Relaxed structures from a DFT study of the etch step (*Ge)SiF3 → *GeF + SiF2(g) (SiF2 leaving; once the site has reacted with 2 F2) on Si0.5Ge0.5(100)-(2×1), with one F on each dimer atom

They can include metastable forms and reference structures, such as a clean host or a free molecule. Learned potentials proposed many of the starting structures, and made any amorphous part.

A slab (F10Ge28H16Si27), relaxed in r2SCAN+rVV10 with the first 32 atoms held:
81
Lattice="11.0667 0 0 0 11.0667 0 0 0 25" pbc="T T F"
H 3.6 0.84 6.01
H 9.12 0.84 6.01
H 4.7 1.92 6.02
H 10.26 1.95 6.04
H 0.81 3.58 6.04
H 6.37 3.6 6.02
H 1.93 4.68 6.03
H 7.48 4.72 6.05
H 9.13 6.33 6.04
H 3.58 6.37 6
H 4.72 7.49 6.04
H 10.24 7.5 6.04
H 0.83 9.1 6.05
H 6.34 9.12 6.04
H 1.93 10.23 6.02
H 7.47 10.22 6.02
Ge 2.77 0 6.96
Ge 8.3 0 6.96
Si 0 2.77 6.96
Ge 5.53 2.77 6.96
Ge 2.77 5.53 6.96
Si 8.3 5.53 6.96
Si 0 8.3 6.96
Si 5.53 8.3 6.96
Si 1.38 1.38 8.34
Ge 6.92 1.38 8.34
Si 4.15 4.15 8.34
Ge 9.68 4.15 8.34
Si 1.38 6.92 8.34
Si 6.92 6.92 8.34
Ge 4.15 9.68 8.34
Ge 9.68 9.68 8.34
Ge -0.001 0.033 9.716
Si 2.731 2.802 9.672
Si 0.047 5.517 9.701
Ge 2.748 8.276 9.733
Si 8.257 8.299 9.693
Si 5.547 11.048 9.72
Ge 8.309 2.764 9.778
Ge 5.546 5.527 9.759
Ge 4.139 1.407 11.007
Ge 9.687 6.923 11.002
Si 1.427 9.749 11.023
Si 9.672 1.349 11.127
Si 1.345 4.104 11.113
Si 6.994 4.196 11.147
Ge 4.1 6.896 11.236
Ge 6.888 9.644 11.168
Ge 11.062 8.416 12.32
Si 0.025 2.638 12.441
Ge 5.543 2.809 12.417
Si 2.805 11.049 12.379
Si 8.411 5.568 12.481
Ge 8.316 0.017 12.595
Si 5.512 8.26 12.62
Ge 2.648 5.454 12.658
Si 1.439 1.291 13.783
Ge 9.684 3.965 13.849
Si 6.95 6.811 13.851
Ge 1.259 7.108 13.899
Si 4.12 9.741 13.855
Si 9.809 9.719 13.873
Ge 6.805 1.388 13.956
Ge 4.195 4.113 13.998
F 10.835 6.779 14.822
F 11.009 4.352 14.948
Ge 3.251 2.158 15.093
Ge 8.281 8.36 15.097
Ge 2.26 8.942 15.146
Si 0.498 10.666 15.107
Si 4.986 0.421 15.151
Ge 7.739 3.271 15.185
Si 6.046 5.08 15.172
F 7.056 9.558 15.539
F 0.082 0.067 16.569
F 8.786 7.78 16.634
F 5.236 0.113 16.687
F 2.738 2.51 16.717
F 5.706 5.541 16.655
F 8.182 2.862 16.812
F 2.742 8.533 16.764

A slab (F10Ge28H16Si27), relaxed in r2SCAN+rVV10 with the first 32 atoms held:
81
Lattice="11.0667 0 0 0 11.0667 0 0 0 25" pbc="T T F"
H 3.6 0.84 6.01
H 9.12 0.84 6.01
H 4.7 1.92 6.02
H 10.26 1.95 6.04
H 0.81 3.58 6.04
H 6.37 3.6 6.02
H 1.93 4.68 6.03
H 7.48 4.72 6.05
H 9.13 6.33 6.04
H 3.58 6.37 6
H 4.72 7.49 6.04
H 10.24 7.5 6.04
H 0.83 9.1 6.05
H 6.34 9.12 6.04
H 1.93 10.23 6.02
H 7.47 10.22 6.02
Ge 2.77 0 6.96
Ge 8.3 0 6.96
Si 0 2.77 6.96
Ge 5.53 2.77 6.96
Ge 2.77 5.53 6.96
Si 8.3 5.53 6.96
Si 0 8.3 6.96
Si 5.53 8.3 6.96
Si 1.38 1.38 8.34
Ge 6.92 1.38 8.34
Si 4.15 4.15 8.34
Ge 9.68 4.15 8.34
Si 1.38 6.92 8.34
Si 6.92 6.92 8.34
Ge 4.15 9.68 8.34
Ge 9.68 9.68 8.34
Si 2.731 2.802 9.67
Si 0.046 5.52 9.701
Ge 5.527 5.537 9.683
Ge 2.725 8.297 9.739
Si 8.268 8.305 9.696
Si 5.549 11.049 9.719
Ge 0.013 0.014 9.789
Ge 8.329 2.743 9.774
Ge 4.106 1.374 11.002
Si 6.873 4.131 11.02
Ge 9.66 6.89 11.011
Si 1.394 4.153 11.111
Ge 4.181 6.95 11.146
Si 9.73 1.426 11.208
Si 1.364 9.634 11.155
Ge 6.93 9.684 11.166
Si 8.191 5.531 12.289
Ge 5.542 2.75 12.404
Si 2.757 11.05 12.389
Si 0.071 2.794 12.549
Ge 2.818 5.5 12.537
Ge 11.042 8.187 12.535
Ge 8.381 0.024 12.617
Si 5.522 8.322 12.588
Ge 9.545 4.21 13.733
Si 1.442 1.325 13.827
Si 6.904 6.818 13.785
Si 4.175 9.832 13.833
Ge 4.229 4.111 13.949
Si 9.823 9.681 13.931
Ge 6.895 1.436 13.969
Ge 1.583 6.973 14.02
F 10.213 5.688 14.475
Si 5.061 0.483 15.146
Ge 3.29 2.187 15.093
Ge 8.257 8.305 15.082
Ge 2.364 8.999 15.142
Si 0.533 10.657 15.127
Ge 7.769 3.372 15.184
Si 6.025 5.116 15.15
F 1.405 5.905 15.4
F 7.032 9.455 15.621
F 0.14 0.025 16.606
F 5.649 5.604 16.615
F 8.821 7.609 16.552
F 5.294 0.149 16.679
F 2.799 2.55 16.721
F 8.252 2.948 16.796
F 2.849 8.652 16.772

A slab (F10Ge28H16Si27), relaxed in r2SCAN+rVV10 with the first 32 atoms held:
81
Lattice="11.0667 0 0 0 11.0667 0 0 0 25" pbc="T T F"
H 3.6 0.84 6.01
H 9.12 0.84 6.01
H 4.7 1.92 6.02
H 10.26 1.95 6.04
H 0.81 3.58 6.04
H 6.37 3.6 6.02
H 1.93 4.68 6.03
H 7.48 4.72 6.05
H 9.13 6.33 6.04
H 3.58 6.37 6
H 4.72 7.49 6.04
H 10.24 7.5 6.04
H 0.83 9.1 6.05
H 6.34 9.12 6.04
H 1.93 10.23 6.02
H 7.47 10.22 6.02
Ge 2.77 0 6.96
Ge 8.3 0 6.96
Si 0 2.77 6.96
Ge 5.53 2.77 6.96
Ge 2.77 5.53 6.96
Si 8.3 5.53 6.96
Si 0 8.3 6.96
Si 5.53 8.3 6.96
Si 1.38 1.38 8.34
Ge 6.92 1.38 8.34
Si 4.15 4.15 8.34
Ge 9.68 4.15 8.34
Si 1.38 6.92 8.34
Si 6.92 6.92 8.34
Ge 4.15 9.68 8.34
Ge 9.68 9.68 8.34
Si 2.73 2.804 9.669
Si 0.046 5.519 9.701
Ge 5.527 5.537 9.684
Ge 2.724 8.297 9.738
Si 8.27 8.304 9.696
Si 5.548 11.049 9.717
Ge 0.013 0.013 9.788
Ge 8.327 2.743 9.773
Ge 4.105 1.375 10.999
Si 6.873 4.131 11.021
Ge 9.66 6.889 11.012
Si 1.393 4.153 11.111
Ge 4.181 6.951 11.146
Si 9.731 1.426 11.206
Si 1.364 9.634 11.155
Ge 6.93 9.684 11.164
Si 8.194 5.529 12.291
Ge 5.541 2.75 12.402
Si 2.76 11.049 12.388
Si 0.072 2.791 12.549
Ge 2.817 5.5 12.537
Ge 11.043 8.188 12.537
Ge 8.383 0.023 12.615
Si 5.523 8.322 12.588
Ge 9.547 4.206 13.735
Si 1.444 1.323 13.826
Si 6.906 6.82 13.785
Si 4.177 9.834 13.835
Ge 4.23 4.113 13.948
Si 9.823 9.682 13.931
Ge 6.896 1.438 13.965
Ge 1.584 6.973 14.023
F 10.229 5.679 14.47
Si 5.063 0.486 15.148
Ge 3.291 2.19 15.094
Si 6.026 5.118 15.149
Ge 8.259 8.304 15.084
Ge 2.365 9 15.14
Si 0.533 10.657 15.126
Ge 7.767 3.372 15.186
F 1.417 5.915 15.411
F 7.036 9.447 15.635
F 8.832 7.596 16.547
F 0.14 0.027 16.604
F 5.649 5.604 16.613
F 5.297 0.153 16.681
F 2.798 2.555 16.72
F 8.236 2.944 16.801
F 2.85 8.652 16.771
